Relaxed structures: F-43m InP(100) on Pmmm KAuO2(010)

2 cells of InP(100) on 2 of KAuO2(010), with [001] along [001]; the film is strained by +2.8% and −1.4% in the plane and −0.8% along its normal. The learned potential PET-MAD placed the film on the substrate, for up to three pairs of terminations. DFT then relaxed up to 6 Å on each side of the interface, with the rest of the substrate held and the rest of the film rigid, and the same atoms of each slab alone.

The interface (14 Au, 16 In, 14 K, 28 O and 16 P atoms), relaxed in r2SCAN+rVV10:
88
Lattice="0 5.8059 0 -6.0499 0 0 0 0 60.48" pbc="T T F"
K -6.045 5.803 6.756
O -4.54 1.58 8.275
O -1.503 1.58 8.279
Au -6.046 2.903 8.324
Au -3.022 2.902 8.265
O -4.539 4.225 8.278
O -1.505 4.225 8.282
K -3.022 0.001 9.927
K -6.047 0.001 10.11
O -4.537 1.575 11.81
O -1.513 1.575 11.809
Au -3.024 2.904 11.815
Au 0 2.904 11.81
O -4.538 4.232 11.809
O -1.513 4.232 11.809
K -3.025 0 13.56
K 0 0 13.56
O -4.537 1.568 15.319
O -1.512 1.568 15.319
Au -3.025 2.903 15.319
Au 0 2.903 15.319
O -4.537 4.238 15.319
O -1.512 4.238 15.319
K -3.025 0 17.079
K 0 0 17.079
O -4.537 1.568 18.839
O -1.512 1.568 18.839
Au -3.025 2.903 18.839
Au 0 2.903 18.839
O -4.537 4.238 18.839
O -1.512 4.238 18.839
K -3.025 0 20.599
K 0 0 20.599
O -4.537 1.568 22.358
O -1.512 1.568 22.358
Au -3.025 2.903 22.358
Au 0 2.903 22.358
O -4.537 4.238 22.358
O -1.512 4.238 22.358
K -3.025 0 24.118
K 0 0 24.118
O -4.534 4.221 25.779
O -4.536 1.567 25.883
Au -6.044 2.898 25.881
Au -3.022 2.896 25.876
O -1.507 4.226 25.876
O -1.505 1.57 25.981
K -3.036 5.766 27.528
K -0.021 5.797 27.772
O -4.465 4.075 28.967
O -4.486 1.524 29.377
Au -2.958 2.827 29.376
Au -5.976 2.863 29.432
O -1.464 4.165 29.378
O -1.435 1.594 29.94
K -3.326 5.579 30.888
In -1.066 1.819 32.22
P -5.622 0.048 32.959
P -2.876 3.276 32.966
In -4.242 1.664 34.472
In -1.242 4.596 34.5
P -5.744 3.143 35.94
P -2.73 0.248 35.964
In -1.211 1.694 37.409
In -4.236 4.597 37.409
P -5.748 0.243 38.869
P -2.723 3.146 38.869
In -4.236 1.694 40.329
In -1.211 4.597 40.329
P -2.723 0.243 41.79
P -5.748 3.146 41.79
In -1.211 1.694 43.25
In -4.236 4.597 43.25
P -5.748 0.243 44.71
P -2.723 3.146 44.71
In -4.236 1.694 46.171
In -1.211 4.597 46.171
P -2.723 0.243 47.631
P -5.748 3.146 47.631
In -1.211 1.694 49.092
In -4.236 4.597 49.092
P -5.748 0.23 50.545
P -2.72 3.159 50.545
In -4.238 1.698 51.998
In -1.214 4.601 52.041
P -2.527 0.47 53.561
P -5.935 2.94 53.56
In -4.227 4.604 53.755

The strained slab of F-43m InP(100) alone (16 In and 16 P atoms), relaxed in r2SCAN+rVV10:
32
Lattice="0 5.8059 0 -6.0499 0 0 0 0 34.56" pbc="T T F"
In -1.185 1.72 6.705
P -5.537 0.057 6.952
P -2.883 3.383 6.952
In -4.21 1.72 8.483
In -1.185 4.623 8.525
P -2.703 0.277 9.981
P -5.719 3.162 9.981
In -1.185 1.719 11.439
In -4.21 4.622 11.439
P -5.723 0.267 12.899
P -2.698 3.17 12.899
In -4.21 1.719 14.359
In -1.185 4.622 14.359
P -2.698 0.267 15.82
P -5.723 3.17 15.82
In -1.185 1.719 17.28
In -4.21 4.622 17.28
P -5.723 0.267 18.74
P -2.698 3.17 18.74
In -4.21 1.719 20.201
In -1.185 4.622 20.201
P -2.698 0.267 21.661
P -5.723 3.17 21.661
In -1.185 1.719 23.121
In -4.21 4.622 23.121
P -5.723 0.254 24.575
P -2.694 3.183 24.574
In -4.213 1.723 26.028
In -1.188 4.626 26.07
P -2.502 0.494 27.591
P -5.91 2.965 27.59
In -4.202 4.628 27.785

The interface (14 Au, 16 In, 14 K, 28 O and 16 P atoms), relaxed in r2SCAN+rVV10:
88
Lattice="0 5.8059 0 -6.0499 0 0 0 0 64" pbc="T T F"
K -6.045 5.803 6.978
O -4.54 1.58 8.497
O -1.503 1.58 8.501
Au -6.046 2.903 8.546
Au -3.022 2.902 8.487
O -4.539 4.225 8.5
O -1.505 4.225 8.504
K -3.022 0.001 10.149
K -6.047 0.001 10.332
O -4.537 1.575 12.031
O -1.513 1.575 12.031
Au -3.024 2.904 12.036
Au 0 2.904 12.032
O -4.538 4.232 12.031
O -1.513 4.232 12.031
K -3.025 0 13.782
K 0 0 13.782
O -4.537 1.568 15.541
O -1.512 1.568 15.541
Au -3.025 2.903 15.541
Au 0 2.903 15.541
O -4.537 4.238 15.541
O -1.512 4.238 15.541
K -3.025 0 17.301
K 0 0 17.301
O -4.537 1.568 19.061
O -1.512 1.568 19.061
Au -3.025 2.903 19.061
Au 0 2.903 19.061
O -4.537 4.238 19.061
O -1.512 4.238 19.061
K -3.025 0 20.82
K 0 0 20.82
O -4.537 1.568 22.58
O -1.512 1.568 22.58
Au -3.025 2.903 22.58
Au 0 2.903 22.58
O -4.537 4.238 22.58
O -1.512 4.238 22.58
K -3.025 0 24.34
K 0 0 24.34
O -4.539 1.575 26.085
O -1.512 1.575 26.09
Au -3.026 2.901 26.087
Au -0.001 2.901 26.09
O -4.539 4.228 26.084
O -1.512 4.228 26.09
K -3.026 5.803 27.791
K -0.006 5.801 27.987
O -4.536 1.583 29.57
O -1.519 1.584 29.593
Au -3.027 2.898 29.556
Au -0.002 2.898 29.601
O -4.535 4.21 29.559
O -1.519 4.213 29.597
K -3.055 5.802 31.158
P -3.591 2.858 33.011
In -4.681 1.663 34.844
In -2.315 3.838 34.851
P -0.481 2.749 36.248
P -3.496 5.666 36.239
In -1.993 1.296 37.73
In -5.028 4.236 37.718
P -3.509 2.765 39.184
P -0.484 5.669 39.184
In -5.022 1.314 40.645
In -1.997 4.217 40.645
P -0.484 2.765 42.105
P -3.509 5.669 42.105
In -1.997 1.314 43.566
In -5.022 4.217 43.566
P -3.509 2.765 45.026
P -0.484 5.669 45.026
In -5.022 1.314 46.486
In -1.997 4.217 46.486
P -0.484 2.765 47.947
P -3.509 5.669 47.947
In -1.997 1.314 49.407
In -5.022 4.217 49.407
P -3.509 2.765 50.867
P -0.484 5.669 50.867
In -5.003 1.331 52.322
In -2.02 4.206 52.326
P -0.476 2.774 53.792
P -3.509 5.677 53.829
In -1.644 0.985 55.195
In -5.361 4.568 55.2
P -0.519 5.639 57.017

The strained slab of F-43m InP(100) alone (16 In and 16 P atoms), relaxed in r2SCAN+rVV10:
32
Lattice="0 5.8059 0 -6.0499 0 0 0 0 38.4" pbc="T T F"
P -3.614 2.867 7.2
In -4.665 1.643 9.007
In -2.347 3.862 9.01
P -0.493 2.747 10.394
P -3.507 5.666 10.438
In -1.993 1.308 11.902
In -5.053 4.225 11.889
P -3.524 2.765 13.357
P -0.499 5.668 13.357
In -5.036 1.313 14.818
In -2.011 4.216 14.818
P -0.499 2.765 16.278
P -3.524 5.668 16.278
In -2.011 1.313 17.738
In -5.036 4.216 17.738
P -3.524 2.765 19.199
P -0.499 5.668 19.199
In -5.036 1.313 20.659
In -2.011 4.216 20.659
P -0.499 2.765 22.12
P -3.524 5.668 22.12
In -2.011 1.313 23.58
In -5.036 4.216 23.58
P -3.524 2.765 25.04
P -0.499 5.668 25.04
In -5.018 1.33 26.495
In -2.034 4.205 26.499
P -0.49 2.773 27.965
P -3.523 5.676 28.002
In -1.658 0.984 29.368
In -5.375 4.567 29.373
P -0.533 5.639 31.191
